Relaxed point defects in ScTeBr (Pmmn)

Each is one defect in a periodic cell, named by the atoms that it adds and removes. Nearby atoms may have rearranged, and its site needn't be the most stable one. Unless it was free, the lattice is the bulk crystal's, which may come from another functional.

One interstitial H atom (Br16HSc16Te16, charge +1), loosely relaxed in HSE06:
49
Lattice="0 -11.617 0 7.8979 -5.8085 -7.9229 7.8979 -5.8085 7.9229" pbc="T T T"
Sc 8.894 -10.138 -6.729
Sc 8.935 -15.947 -6.642
Br 6.921 -10.14 -4.974
Br 6.936 -15.949 -4.948
Br 12.826 -18.857 -2.954
Br 12.827 -13.042 -2.954
Br 4.942 -13.034 -2.948
Br 8.89 -13.027 -2.942
Br 8.89 -7.26 -2.943
Br 4.943 -7.25 -2.947
Sc 10.852 -18.845 -1.162
Sc 2.979 -13.084 -1.181
Sc 6.919 -13.054 -1.164
Sc 10.853 -13.054 -1.162
Sc 2.978 -7.196 -1.181
Sc 6.92 -7.235 -1.164
Te 14.763 -21.759 -1.031
Te 2.986 -10.141 -0.95
Te 6.912 -15.952 -0.949
Te 10.871 -15.949 -0.939
Te 14.814 -15.949 -0.943
Te 6.895 -10.143 -0.946
Te 10.945 -10.14 -0.935
Te 2.956 -4.333 -0.946
Te 12.848 -18.865 0.948
Te 12.849 -13.036 0.949
Te 0.976 -7.259 0.927
Te 0.975 -1.402 0.926
Te 4.932 -13.041 0.953
Te 8.889 -13.042 0.96
Te 4.932 -7.245 0.951
Te 8.889 -7.243 0.962
Sc 8.887 -15.951 1.173
Sc 12.826 -15.95 1.196
Sc 4.981 -10.141 1.225
Sc 8.898 -10.143 1.161
Sc 4.949 -4.333 1.179
Sc 12.816 -10.142 1.27
Br 2.961 -4.334 2.948
Br 6.913 -15.949 2.95
Br 10.86 -15.949 2.956
Br 2.99 -10.145 2.995
Br 6.945 -10.144 2.967
Br 10.847 -10.136 2.983
Br 8.883 -13.085 4.981
Br 8.883 -7.193 4.981
Sc 6.89 -12.97 6.727
Sc 6.891 -7.312 6.727
H 8.707 -15.946 7.071

One interstitial H atom (Br16HSc16Te16, charge -1), loosely relaxed in HSE06:
49
Lattice="0 -11.617 0 7.8979 -5.8085 -7.9229 7.8979 -5.8085 7.9229" pbc="T T T"
Te 8.828 -7.269 -6.965
Sc 8.864 -15.982 -6.761
Sc 8.865 -10.16 -6.781
Br 6.808 -10.153 -5.168
Br 6.933 -15.842 -4.962
Br 12.826 -18.944 -2.942
Br 4.928 -13.048 -2.913
Br 4.928 -7.274 -2.904
Br 8.868 -7.33 -2.923
Br 9.008 -13.045 -2.834
Sc 2.89 -13.083 -1.175
Sc 6.967 -13.083 -1.176
Sc 10.875 -18.973 -1.13
Te 10.678 -16.072 -1.125
Sc 2.942 -7.279 -1.142
Sc 6.909 -7.279 -1.141
Te 6.885 -15.99 -0.962
Sc 11.121 -13.228 -1.027
Sc 14.533 -13.236 -1.028
Te 2.946 -10.183 -0.964
Te 6.911 -10.184 -0.966
Te 2.975 -4.374 -0.964
Te 14.799 -21.844 -0.941
Te 10.851 -10.224 -0.934
H 12.831 -14.381 -0.773
Sc 12.829 -15.707 0.746
Te 4.929 -13.073 0.92
Te 12.826 -18.754 0.971
Te 8.928 -13.075 0.956
Te 0.986 -7.266 0.976
Te 4.924 -7.266 0.975
Te 8.869 -7.261 0.971
Sc 8.889 -15.963 1.148
Sc 4.93 -10.184 1.136
Sc 8.883 -10.168 1.164
Sc 12.827 -10.016 1.159
Sc 4.926 -4.349 1.16
Te 12.823 -12.865 1.323
Br 10.95 -15.955 2.754
Br 6.913 -15.98 2.929
Br 2.968 -10.189 2.921
Br 6.885 -10.186 2.93
Br 2.94 -4.371 2.927
Br 10.818 -10.03 2.957
Br 4.927 -6.992 4.912
Br 8.883 -13.142 4.999
Br 8.747 -7.254 5.09
Sc 6.88 -13.168 6.795
Te 7.079 -10.269 6.793

One interstitial H atom (Br16HSc16Te16, charge -2, atomic moments summing to 0.7 μB), relaxed in HSE06:
49
Lattice="0 -11.617 0 7.8979 -5.8085 -7.9229 7.8979 -5.8085 7.9229" pbc="T T T"
Te 8.895 -13.078 -6.911
Te 8.859 -7.275 -6.916
Sc 8.835 -15.986 -6.804
Sc 8.811 -10.157 -6.843
Br 6.832 -10.157 -5.157
Br 6.939 -15.828 -4.984
Br 12.826 -12.843 -2.967
Br 12.823 -18.956 -2.91
Br 4.927 -13.053 -2.899
Br 4.929 -7.28 -2.887
Br 8.86 -7.346 -2.902
Br 8.985 -13.042 -2.819
Te 10.679 -16.068 -1.185
Sc 2.879 -13.083 -1.161
Sc 6.972 -13.08 -1.162
Sc 10.886 -18.937 -1.076
Sc 2.93 -7.277 -1.127
Sc 6.918 -7.273 -1.127
Te 6.875 -15.983 -0.973
Sc 11.129 -13.227 -0.955
Te 2.953 -10.178 -0.982
Te 6.908 -10.177 -0.974
Te 10.833 -10.202 -0.99
Te 2.988 -4.369 -0.982
Sc 14.528 -13.252 -0.937
H 12.813 -14.364 -0.757
Sc 12.856 -15.674 0.703
Te 4.929 -13.082 0.936
Te 12.818 -18.777 1.013
Te 8.901 -13.083 0.999
Te 4.925 -7.274 0.985
Te 8.854 -7.269 1.003
Sc 8.936 -15.968 1.101
Sc 4.926 -10.19 1.126
Sc 8.915 -10.176 1.134
Sc 12.835 -10.047 1.089
Sc 4.924 -4.355 1.154
Te 12.807 -12.843 1.369
Br 10.938 -15.948 2.754
Br 6.929 -15.982 2.892
Br 2.955 -10.192 2.893
Br 6.894 -10.184 2.899
Br 10.817 -10.007 2.938
Br 2.917 -4.372 2.884
Br 8.896 -13.168 5.018
Br 8.773 -7.255 5.105
Te 7.082 -10.278 6.703
Te 6.92 -16.018 6.92
Sc 6.866 -13.134 6.854

One interstitial H atom (Br16HSc16Te16, atomic moments summing to 0.6 μB), loosely relaxed in HSE06:
49
Lattice="0 -11.617 0 7.8979 -5.8085 -7.9229 7.8979 -5.8085 7.9229" pbc="T T T"
Te 8.846 -7.268 -6.929
Sc 8.854 -15.969 -6.761
Sc 8.934 -10.161 -6.707
Br 6.887 -10.141 -5.062
Br 6.884 -15.937 -4.986
Br 12.814 -18.872 -2.945
Br 12.786 -13.075 -2.903
Br 4.882 -13.049 -2.939
Br 8.847 -13.028 -2.939
Br 4.904 -7.245 -2.94
Br 8.858 -7.249 -2.947
Sc 10.835 -18.854 -1.165
Sc 2.89 -13.061 -1.174
Sc 6.863 -13.052 -1.171
Sc 2.929 -7.276 -1.168
Sc 6.884 -7.248 -1.17
Sc 14.683 -13.15 -1.054
Sc 10.8 -13.035 -1.137
Te 14.795 -21.834 -0.976
Te 6.901 -15.96 -0.968
Te 10.817 -15.942 -1.035
Te 2.931 -10.171 -0.96
Te 6.882 -10.153 -0.978
Te 10.831 -10.137 -0.973
Te 2.95 -4.362 -0.959
H 13.543 -14.853 -0.642
Te 4.884 -13.054 0.947
Te 8.857 -7.232 0.95
Te 12.795 -18.827 0.967
Sc 12.872 -15.882 0.99
Te 8.825 -13.042 0.969
Te 0.961 -7.254 0.961
Te 4.909 -7.243 0.95
Te 12.709 -12.987 1.069
Sc 4.915 -10.152 1.145
Sc 12.819 -10.102 1.137
Sc 8.898 -15.951 1.153
Sc 8.859 -10.134 1.151
Sc 4.948 -4.341 1.159
Br 6.919 -15.972 2.931
Br 10.903 -15.953 2.851
Br 2.94 -10.16 2.922
Br 6.881 -10.146 2.927
Br 10.82 -10.092 2.922
Br 2.991 -4.364 2.969
Br 8.852 -13.116 4.987
Br 8.793 -7.222 5.032
Sc 6.854 -13.178 6.785
Te 7.189 -10.261 6.797
